Relaxed structures: Cu2SiS2Te

Hydrostatic pressure was applied to Cu2SiS2Te. The atoms and the lattice relaxed at each pressure.

Cu2SiS2Te (Imm2), relaxed in LDA (GPAW):
{"group": "Imm2", "cell": {"a": 3.823, "b": 11.051, "c": 5.415}, "sites": [["Cu", "4d", 0, 0.3177, 0.9881], ["S", "4d", 0, 0.1681, 0.2713], ["Si", "2a", 0, 0, 0.0798], ["Te", "2b", 0, 0.5, 0.273]]}

Cu2SiS2Te (Imm2), at 4 GPa, relaxed in r2SCAN (our DFT code):
{"group": "Imm2", "cell": {"a": 3.828, "b": 11.065, "c": 5.436}, "sites": [["Cu", "4d", 0, 0.3167, 0.988], ["S", "4d", 0, 0.166, 0.2701], ["Si", "2a", 0, 0, 0.0792], ["Te", "2b", 0, 0.5, 0.2761]]}

Cu2SiS2Te (Imm2), at 4 GPa, relaxed in PBEsol (our DFT code):
{"group": "Imm2", "cell": {"a": 3.807, "b": 10.976, "c": 5.383}, "sites": [["Cu", "4d", 0, 0.3166, 0.9862], ["S", "4d", 0, 0.1684, 0.2725], ["Si", "2a", 0, 0, 0.0806], ["Te", "2b", 0, 0.5, 0.2735]]}

Cu2SiS2Te (Imm2), at 4 GPa, relaxed in LDA (GPAW):
{"group": "Imm2", "cell": {"a": 3.774, "b": 10.898, "c": 5.338}, "sites": [["Cu", "4d", 0, 0.3174, 0.9875], ["S", "4d", 0, 0.1689, 0.2725], ["Si", "2a", 0, 0, 0.0799], ["Te", "2b", 0, 0.5, 0.2717]]}

Cu2SiS2Te (Imm2), at 8 GPa, relaxed in r2SCAN (our DFT code):
{"group": "Imm2", "cell": {"a": 3.782, "b": 10.923, "c": 5.36}, "sites": [["Cu", "4d", 0, 0.3164, 0.9875], ["S", "4d", 0, 0.1668, 0.2715], ["Si", "2a", 0, 0, 0.0791], ["Te", "2b", 0, 0.5, 0.2744]]}

Cu2SiS2Te (Imm2), at 8 GPa, relaxed in PBEsol (our DFT code):
{"group": "Imm2", "cell": {"a": 3.765, "b": 10.835, "c": 5.312}, "sites": [["Cu", "4d", 0, 0.3163, 0.9855], ["S", "4d", 0, 0.1692, 0.2737], ["Si", "2a", 0, 0, 0.0807], ["Te", "2b", 0, 0.5, 0.2723]]}

Cu2SiS2Te (Imm2), at 8 GPa, relaxed in LDA (GPAW):
{"group": "Imm2", "cell": {"a": 3.735, "b": 10.767, "c": 5.274}, "sites": [["Cu", "4d", 0, 0.3173, 0.9868], ["S", "4d", 0, 0.1696, 0.2735], ["Si", "2a", 0, 0, 0.0801], ["Te", "2b", 0, 0.5, 0.2708]]}

Cu2SiS2Te (Imm2), at 12 GPa, relaxed in r2SCAN (our DFT code):
{"group": "Imm2", "cell": {"a": 3.745, "b": 10.801, "c": 5.296}, "sites": [["Cu", "4d", 0, 0.3162, 0.9869], ["S", "4d", 0, 0.1675, 0.2727], ["Si", "2a", 0, 0, 0.0791], ["Te", "2b", 0, 0.5, 0.2731]]}

Cu2SiS2Te (Imm2), at 12 GPa, relaxed in PBEsol (our DFT code):
{"group": "Imm2", "cell": {"a": 3.732, "b": 10.712, "c": 5.251}, "sites": [["Cu", "4d", 0, 0.3161, 0.0153], ["S", "4d", 0, 0.1698, 0.7251], ["Si", "2a", 0, 0, 0.9192], ["Te", "2b", 0, 0.5, 0.7284]]}

Cu2SiS2Te (Imm2), at 12 GPa, relaxed in LDA (GPAW):
{"group": "Imm2", "cell": {"a": 3.703, "b": 10.652, "c": 5.218}, "sites": [["Cu", "4d", 0, 0.3171, 0.986], ["S", "4d", 0, 0.1702, 0.2745], ["Si", "2a", 0, 0, 0.0802], ["Te", "2b", 0, 0.5, 0.2702]]}

Cu2SiS2Te (Imm2), at 16 GPa, relaxed in r2SCAN (our DFT code):
{"group": "Imm2", "cell": {"a": 3.714, "b": 10.693, "c": 5.239}, "sites": [["Cu", "4d", 0, 0.316, 0.9863], ["S", "4d", 0, 0.1681, 0.2737], ["Si", "2a", 0, 0, 0.0792], ["Te", "2b", 0, 0.5, 0.2722]]}

Cu2SiS2Te (Imm2), at 16 GPa, relaxed in PBEsol (our DFT code):
{"group": "Imm2", "cell": {"a": 3.704, "b": 10.601, "c": 5.197}, "sites": [["Cu", "4d", 0, 0.3159, 0.9838], ["S", "4d", 0, 0.1703, 0.276], ["Si", "2a", 0, 0, 0.0809], ["Te", "2b", 0, 0.5, 0.271]]}

Cu2SiS2Te (Imm2), at 16 GPa, relaxed in LDA (GPAW):
{"group": "Imm2", "cell": {"a": 3.677, "b": 10.548, "c": 5.168}, "sites": [["Cu", "4d", 0, 0.317, 0.0148], ["S", "4d", 0, 0.1707, 0.7246], ["Si", "2a", 0, 0, 0.9196], ["Te", "2b", 0, 0.5, 0.7301]]}
